Relaxed structures: F-43m LiZnP(110) on F-43m InP(100)

3 cells of LiZnP(110) on 4 of InP(100), with [001] along [001]; the film is strained by +3.5% and −2.5% in the plane and −0.3% along its normal. The learned potential PET-MAD placed the film on the substrate, for up to three pairs of terminations. DFT then relaxed up to 6 Å on each side of the interface, with the rest of the substrate held and the rest of the film rigid, and the same atoms of each slab alone.

The interface (32 In, 33 Li, 65 P and 33 Zn atoms), relaxed in r2SCAN+rVV10:
163
Lattice="4.162 4.162 0 -8.3241 8.3241 0 0 0 57.6" pbc="T T F"
In -0.001 0.005 6.683
In -4.163 4.167 6.683
P 0.001 2.387 6.89
P 0.001 5.946 6.888
P -4.161 6.549 6.89
P -4.161 10.108 6.888
In -2.08 6.242 8.443
In 2.078 6.243 8.444
In -6.242 10.404 8.443
In -2.084 10.405 8.444
P -2.088 4.161 9.931
P 2.088 4.16 9.932
P -6.25 8.323 9.931
P -2.074 8.322 9.932
In 0 0 11.395
In -4.162 4.162 11.395
In 0 4.162 11.395
In -4.162 8.324 11.395
P 0 2.081 12.866
P -4.162 6.243 12.866
P 0 6.243 12.866
P -4.162 10.405 12.866
In -2.081 2.081 14.338
In 2.081 2.081 14.338
In -6.243 6.243 14.338
In -2.081 6.243 14.338
P -2.081 4.162 15.809
P 2.081 4.162 15.809
P -6.243 8.324 15.809
P -2.081 8.324 15.809
In 0 0 17.281
In -4.162 4.162 17.281
In 0 4.162 17.281
In -4.162 8.324 17.281
P 0 2.081 18.752
P -4.162 6.243 18.752
P 0 6.243 18.752
P -4.162 10.405 18.752
In -2.081 2.081 20.224
In 2.081 2.081 20.224
In -6.243 6.243 20.224
In -2.081 6.243 20.224
P -2.081 4.162 21.695
P 2.081 4.162 21.695
P -6.243 8.324 21.695
P -2.081 8.324 21.695
In 0 0 23.167
In -4.162 4.162 23.167
In 0 4.162 23.167
In -4.162 8.324 23.167
P 0.016 2.102 24.604
P -4.147 10.394 24.594
P -4.121 6.243 24.674
P -0.032 6.227 24.665
In 2.098 6.18 26.056
In -6.21 10.43 26.055
In -2.089 10.367 26.078
In -2.069 6.237 26.236
P -6.586 8.337 27.453
P -2.24 4.019 27.644
P 2.436 4.171 27.644
P -1.967 8.377 27.742
In 0.117 3.939 28.371
In -4.351 8.426 28.435
Li -4.086 4.837 29.15
Li 0.266 0.5 29.431
Li -2.058 3.263 30.392
P 0.478 2.904 30.763
P -2.297 5.758 30.775
P -4.943 8.526 30.884
Zn -5.59 10.718 31.089
Zn -0.125 5.164 31.197
Zn -2.718 7.981 31.185
P -4.327 12 32.649
Zn -0.573 1.878 32.706
Zn -3.283 4.747 32.709
P 1.201 6.436 32.687
Zn -6.089 7.413 32.669
Li 1.587 4.018 32.809
P -1.498 9.22 32.755
Li -3.903 9.602 32.839
Li -1.218 6.796 32.859
P 0.498 2.935 34.72
Li -1.952 3.273 34.724
Li -4.691 6.069 34.748
Zn -2.598 8.163 34.742
P -5.046 8.496 34.728
Li -7.484 8.811 34.707
Zn -5.387 10.917 34.725
Zn 0.146 5.357 34.764
P -2.261 5.713 34.774
Zn -0.526 1.91 36.738
Li 1.538 3.975 36.738
Zn -3.301 4.685 36.738
P 1.204 6.413 36.738
Li -1.237 6.75 36.738
Zn -6.075 7.459 36.738
P -1.57 9.188 36.738
Li -4.011 9.524 36.738
P -4.345 11.962 36.738
P 0.511 2.945 38.745
Li -1.93 3.281 38.745
Zn 0.168 5.378 38.744
P -2.264 5.719 38.745
Li -4.705 6.056 38.745
Zn -2.607 8.153 38.744
P -5.039 8.494 38.745
Li -7.48 8.831 38.745
Zn -5.382 10.928 38.744
Zn -0.526 1.91 40.75
Li 1.538 3.975 40.751
Zn -3.301 4.685 40.75
P 1.204 6.413 40.751
Li -1.237 6.75 40.751
Zn -6.075 7.459 40.75
P -1.57 9.188 40.751
Li -4.011 9.524 40.751
P -4.345 11.962 40.751
P 0.511 2.945 42.757
Li -1.93 3.281 42.757
Zn 0.168 5.378 42.757
P -2.264 5.719 42.757
Li -4.705 6.056 42.757
Zn -2.607 8.153 42.757
P -5.039 8.494 42.757
Li -7.48 8.831 42.757
Zn -5.382 10.928 42.757
Zn -0.526 1.91 44.763
Li 1.538 3.975 44.763
Zn -3.301 4.685 44.763
P 1.204 6.413 44.763
Li -1.237 6.75 44.763
Zn -6.075 7.459 44.763
P -1.57 9.188 44.763
Li -4.011 9.524 44.763
P -4.345 11.962 44.763
P 0.503 2.938 46.739
Zn 0.155 5.365 46.747
P -2.272 5.712 46.739
Zn -2.619 8.14 46.747
P -5.046 8.487 46.739
Zn -5.394 10.915 46.747
Li -1.938 3.272 46.765
Li -4.713 6.047 46.765
Li -7.487 8.822 46.765
Li 1.583 4.02 48.673
Li -1.192 6.794 48.673
Li -3.966 9.569 48.673
Zn -0.494 1.942 48.795
Zn -3.268 4.716 48.795
P 1.232 6.441 48.803
Zn -6.043 7.491 48.795
P -1.543 9.216 48.803
P -4.318 11.991 48.803
Zn -0.071 5.142 50.337
Zn -2.846 7.917 50.337
Zn -5.621 10.691 50.337
P 0.514 2.951 50.76
P -2.261 5.725 50.76
P -5.036 8.5 50.76
Li -1.932 3.28 50.947
Li -4.707 6.055 50.947
Li -7.482 8.83 50.947

The strained slab of F-43m LiZnP(110) alone (33 Li, 33 P and 33 Zn atoms), relaxed in r2SCAN+rVV10:
99
Lattice="4.162 4.162 0 -8.3241 8.3241 0 0 0 33.6" pbc="T T F"
Li 0.903 1.015 6.604
Li -1.871 3.789 6.604
Li -4.646 6.564 6.604
P 0.575 3.46 6.791
P -2.2 6.235 6.791
P -4.975 9.009 6.791
Zn 2.765 2.876 7.213
Zn -0.009 5.651 7.213
Zn -2.784 8.425 7.213
P 4.068 4.176 8.748
P 1.294 6.95 8.748
P -1.481 9.725 8.748
Zn -0.432 2.451 8.756
Zn -3.207 5.225 8.756
Zn -5.981 8 8.756
Li 1.645 4.529 8.878
Li -1.13 7.303 8.878
Li -3.905 10.078 8.878
Li 0.899 1.007 10.786
Zn 2.992 3.1 10.803
P 0.565 3.447 10.811
Li -1.876 3.781 10.786
Zn 0.217 5.874 10.803
P -2.21 6.221 10.811
Li -4.651 6.556 10.786
Zn -2.557 8.649 10.803
P -4.984 8.996 10.811
Zn -0.464 2.419 12.787
P 4.041 4.147 12.787
Li 1.6 4.484 12.788
Zn -3.239 5.194 12.787
P 1.266 6.922 12.787
Li -1.175 7.259 12.788
Zn -6.013 7.968 12.787
P -1.508 9.697 12.787
Li -3.95 10.033 12.788
Li 0.906 1.016 14.794
Zn 3.004 3.113 14.793
P 0.573 3.454 14.794
Li -1.869 3.79 14.794
Zn 0.23 5.888 14.793
P -2.202 6.228 14.794
Li -4.643 6.565 14.794
Zn -2.545 8.662 14.793
P -4.977 9.003 14.794
Zn -0.464 2.419 16.8
P 4.041 4.147 16.8
Li 1.6 4.484 16.8
Zn -3.239 5.194 16.8
P 1.266 6.922 16.8
Li -1.175 7.259 16.8
Zn -6.013 7.968 16.8
P -1.508 9.697 16.8
Li -3.95 10.033 16.8
Li 0.906 1.016 18.806
Zn 3.004 3.113 18.806
P 0.573 3.454 18.806
Li -1.869 3.79 18.806
Zn 0.23 5.888 18.806
P -2.202 6.228 18.806
Li -4.643 6.565 18.806
Zn -2.545 8.662 18.806
P -4.977 9.003 18.806
Zn -0.464 2.419 20.812
P 4.041 4.147 20.812
Li 1.6 4.484 20.813
Zn -3.239 5.194 20.812
P 1.266 6.922 20.812
Li -1.175 7.259 20.813
Zn -6.013 7.968 20.812
P -1.508 9.697 20.812
Li -3.95 10.033 20.813
Li 0.899 1.007 22.814
Zn 2.992 3.1 22.796
P 0.565 3.447 22.789
Li -1.876 3.781 22.814
Zn 0.217 5.875 22.796
P -2.21 6.221 22.789
Li -4.651 6.556 22.814
Zn -2.558 8.649 22.796
P -4.984 8.996 22.789
Li 1.645 4.529 24.722
Li -1.13 7.303 24.722
Li -3.905 10.078 24.722
Zn -0.432 2.451 24.844
Zn -3.206 5.226 24.844
Zn -5.981 8 24.844
P 4.068 4.176 24.852
P 1.294 6.95 24.852
P -1.481 9.725 24.852
Zn 2.765 2.877 26.387
Zn -0.01 5.651 26.387
Zn -2.784 8.426 26.387
P 0.576 3.46 26.809
P -2.199 6.234 26.809
P -4.974 9.009 26.809
Li 0.904 1.015 26.996
Li -1.87 3.789 26.996
Li -4.645 6.564 26.996

The interface (32 In, 33 Li, 65 P and 33 Zn atoms), relaxed in r2SCAN+rVV10:
163
Lattice="4.162 4.162 0 -8.3241 8.3241 0 0 0 60.48" pbc="T T F"
P 0.004 6.188 7.643
P -4.158 10.35 7.643
In -1.606 6.25 9.465
In 1.603 6.253 9.475
In -5.768 10.412 9.465
In -2.56 10.415 9.475
P -2.086 4.17 10.877
P 2.081 4.167 10.873
P -6.248 8.332 10.877
P -2.081 8.329 10.873
In -0.003 0.025 12.372
In -0.002 4.137 12.368
In -4.165 4.187 12.372
In -4.164 8.3 12.368
P 0 2.081 13.836
P -4.162 6.243 13.836
P 0 6.243 13.836
P -4.162 10.405 13.836
In -2.081 2.081 15.308
In 2.081 2.081 15.308
In -6.243 6.243 15.308
In -2.081 6.243 15.308
P -2.081 4.162 16.779
P 2.081 4.162 16.779
P -6.243 8.324 16.779
P -2.081 8.324 16.779
In 0 0 18.251
In -4.162 4.162 18.251
In 0 4.162 18.251
In -4.162 8.324 18.251
P 0 2.081 19.722
P -4.162 6.243 19.722
P 0 6.243 19.722
P -4.162 10.405 19.722
In -2.081 2.081 21.194
In 2.081 2.081 21.194
In -6.243 6.243 21.194
In -2.081 6.243 21.194
P -2.081 4.162 22.665
P 2.081 4.162 22.665
P -6.243 8.324 22.665
P -2.081 8.324 22.665
In 0 0 24.137
In -4.162 4.162 24.137
In 0 4.162 24.137
In -4.162 8.324 24.137
P 0 2.081 25.608
P -4.162 6.243 25.608
P 0 6.243 25.608
P -4.162 10.405 25.608
In -2.046 2.115 27.009
In -2.12 6.353 27.062
In -6.238 10.388 27.113
In -2.086 10.399 27.138
P -2.197 4.207 28.382
P 2.219 4.224 28.49
P -6.306 8.317 28.656
P -2.035 8.323 28.727
In -0.009 4.51 29.614
In -4.2 7.89 30.034
In 0.143 7.602 30.067
In 4.093 4.17 30.257
P -0.487 2.561 31.124
P -4.085 5.684 31.39
Li -6.184 6.75 32.228
Li -2.076 3.709 32.495
Zn 0.065 5.791 32.502
P -4.875 9.005 32.542
Zn -5.168 11.414 32.535
Li 0.997 1.061 32.611
P 0.717 3.485 32.732
P -2.381 6.149 32.736
Zn -2.723 8.395 33.129
Zn -0.416 2.455 34.639
P 4.106 4.175 34.621
P 1.244 6.888 34.584
Li 1.681 4.502 34.694
Zn -3.291 5.147 34.712
Zn -5.948 7.959 34.66
P -1.527 9.677 34.706
Li -3.988 10.084 34.679
Li -1.137 7.213 34.755
Li -1.876 3.756 36.644
Li 0.914 1.005 36.663
Zn 3.025 3.116 36.664
P 0.584 3.446 36.679
Zn 0.228 5.854 36.669
P -2.209 6.203 36.694
Li -4.645 6.551 36.691
Zn -2.557 8.657 36.679
P -4.974 8.996 36.664
Zn -0.46 2.405 38.677
P 4.045 4.134 38.677
Li 1.604 4.47 38.677
Zn -3.235 5.18 38.677
P 1.27 6.909 38.677
Li -1.171 7.245 38.677
Zn -6.009 7.955 38.677
P -1.505 9.683 38.677
Li -3.946 10.02 38.677
Li 0.91 1.002 40.684
Zn 3.008 3.099 40.683
P 0.576 3.44 40.684
Li -1.865 3.777 40.684
Zn 0.233 5.874 40.683
P -2.198 6.215 40.684
Li -4.639 6.551 40.684
Zn -2.541 8.649 40.683
P -4.973 8.989 40.684
Zn -0.46 2.405 42.689
P 4.045 4.134 42.69
Li 1.604 4.47 42.69
Zn -3.235 5.18 42.689
P 1.27 6.909 42.69
Li -1.171 7.245 42.69
Zn -6.009 7.955 42.689
P -1.505 9.683 42.69
Li -3.946 10.02 42.69
Li 0.91 1.002 44.696
Zn 3.008 3.099 44.696
P 0.576 3.44 44.696
Li -1.865 3.777 44.696
Zn 0.233 5.874 44.696
P -2.198 6.215 44.696
Li -4.639 6.551 44.696
Zn -2.541 8.649 44.696
P -4.973 8.989 44.696
Zn -0.46 2.405 46.702
P 4.045 4.134 46.702
Li 1.604 4.47 46.702
Zn -3.235 5.18 46.702
P 1.27 6.909 46.702
Li -1.171 7.245 46.702
Zn -6.009 7.955 46.702
P -1.505 9.683 46.702
Li -3.946 10.02 46.702
Li 0.902 0.993 48.704
Zn 2.996 3.086 48.686
P 0.569 3.433 48.678
Li -1.872 3.768 48.704
Zn 0.221 5.861 48.686
P -2.206 6.208 48.678
Li -4.647 6.543 48.704
Zn -2.554 8.636 48.686
P -4.98 8.982 48.678
Li 1.649 4.515 50.612
Li -1.126 7.29 50.612
Li -3.901 10.065 50.612
Zn -0.428 2.437 50.734
P 4.072 4.162 50.742
Zn -3.203 5.212 50.734
P 1.298 6.937 50.742
Zn -5.977 7.987 50.734
P -1.477 9.711 50.742
Zn 2.769 2.863 52.276
Zn -0.006 5.638 52.276
Zn -2.78 8.412 52.276
P 0.58 3.446 52.699
P -2.195 6.221 52.699
P -4.97 8.996 52.699
Li 0.908 1.001 52.886
Li -1.867 3.776 52.886
Li -4.641 6.551 52.886
